Relaxed crystal structures

Li8Nb2O9 (P-1), relaxed in HSE06:
{"group": "P-1", "cell": {"a": 5.836, "b": 8.743, "c": 15.126, "alpha": 87.23, "beta": 79.23, "gamma": 70.64}, "sites": [["Li", "2i", 0.0205, 0.126, 0.0427], ["Li", "2i", 0.0662, 0.6214, 0.4626], ["Li", "2i", 0.0928, 0.8776, 0.7363], ["Li", "2i", 0.0951, 0.409, 0.1427], ["Li", "2i", 0.1696, 0.6236, 0.238], ["Li", "2i", 0.1765, 0.8697, 0.5368], ["Li", "2i", 0.2057, 0.3727, 0.9603], ["Li", "2i", 0.2432, 0.9102, 0.3459], ["Li", "2i", 0.2849, 0.6274, 0.0498], ["Li", "2i", 0.2887, 0.376, 0.763], ["Li", "2i", 0.329, 0.1299, 0.4452], ["Li", "2i", 0.3678, 0.8381, 0.1608], ["Li", "2i", 0.4161, 0.3793, 0.5225], ["Li", "2i", 0.4386, 0.8774, 0.9794], ["Li", "2i", 0.4498, 0.1247, 0.2614], ["Li", "2i", 0.4739, 0.6595, 0.6485], ["Nb", "2i", 0.006, 0.3739, 0.3494], ["Nb", "2i", 0.1419, 0.1237, 0.8563], ["Nb", "2i", 0.2427, 0.1282, 0.6386], ["Nb", "2i", 0.3931, 0.6242, 0.855], ["O", "2i", 0.0238, 0.3541, 0.8572], ["O", "2i", 0.0377, 0.1377, 0.5551], ["O", "2i", 0.0403, 0.8738, 0.2525], ["O", "2i", 0.1026, 0.6346, 0.9395], ["O", "2i", 0.1028, 0.3767, 0.6581], ["O", "2i", 0.1295, 0.1445, 0.3433], ["O", "2i", 0.1447, 0.8886, 0.0639], ["O", "2i", 0.1934, 0.6234, 0.7492], ["O", "2i", 0.2046, 0.3848, 0.4356], ["O", "2i", 0.2642, 0.873, 0.8423], ["O", "2i", 0.2762, 0.6135, 0.5601], ["O", "2i", 0.309, 0.3723, 0.247], ["O", "2i", 0.3395, 0.1122, 0.9431], ["O", "2i", 0.359, 0.8976, 0.6424], ["O", "2i", 0.4227, 0.3631, 0.057], ["O", "2i", 0.4223, 0.125, 0.7507], ["O", "2i", 0.4764, 0.8557, 0.44], ["O", "2i", 0.4881, 0.6045, 0.1562]]}
